Relaxed crystal structures

VCoAl5 (P4/mmm), relaxed in r2SCAN:
{"group": "P4/mmm", "cell": {"a": 4.056, "c": 6.288}, "sites": [["V", "1a", 0, 0, 0], ["Co", "1b", 0, 0, 0.5], ["Al", "1c", 0.5, 0.5, 0], ["Al", "4i", 0, 0.5, 0.2932]]}

MgCoAl5 (P4/mmm), relaxed in r2SCAN:
{"group": "P4/mmm", "cell": {"a": 4.117, "c": 6.567}, "sites": [["Mg", "1a", 0, 0, 0], ["Co", "1b", 0, 0, 0.5], ["Al", "1c", 0.5, 0.5, 0], ["Al", "4i", 0, 0.5, 0.3034]]}

FeCoAl5 (Cm), relaxed in r2SCAN:
{"group": "Cm", "cell": {"a": 6.379, "b": 7.404, "c": 4.203, "beta": 92.02}, "sites": [["Fe", "2a", 0.828, 0, 0.25], ["Co", "2a", 0.1571, 0, 0.7535], ["Al", "4b", 0.1474, 0.1845, 0.2524], ["Al", "4b", 0.8407, 0.1841, 0.7473], ["Al", "2a", 0.4964, 0, -0.0237]]}

VCoB5 (P-3m1), relaxed in r2SCAN:
{"group": "P-3m1", "cell": {"a": 2.999, "c": 14.019}, "sites": [["B", "2c", 0, 0, 0.0598], ["B", "2d", "1/3", "2/3", 0.1073], ["Co", "2c", 0, 0, 0.2007], ["B", "2d", "1/3", "2/3", 0.2816], ["B", "2d", "1/3", "2/3", 0.7123], ["V", "2c", 0, 0, 0.3909], ["B", "2d", "1/3", "2/3", 0.5009]]}

ScCoAl5 (I4/mmm), relaxed in r2SCAN:
{"group": "I4/mmm", "cell": {"a": 4.048, "c": 27.45}, "sites": [["Al", "4c", 0, 0.5, 0], ["Sc", "4e", 0, 0, 0.075], ["Al", "4e", 0, 0, 0.4242], ["Al", "8g", 0, 0.5, 0.1512], ["Co", "4e", 0, 0, 0.1949], ["Al", "4d", 0, 0.5, 0.25]]}
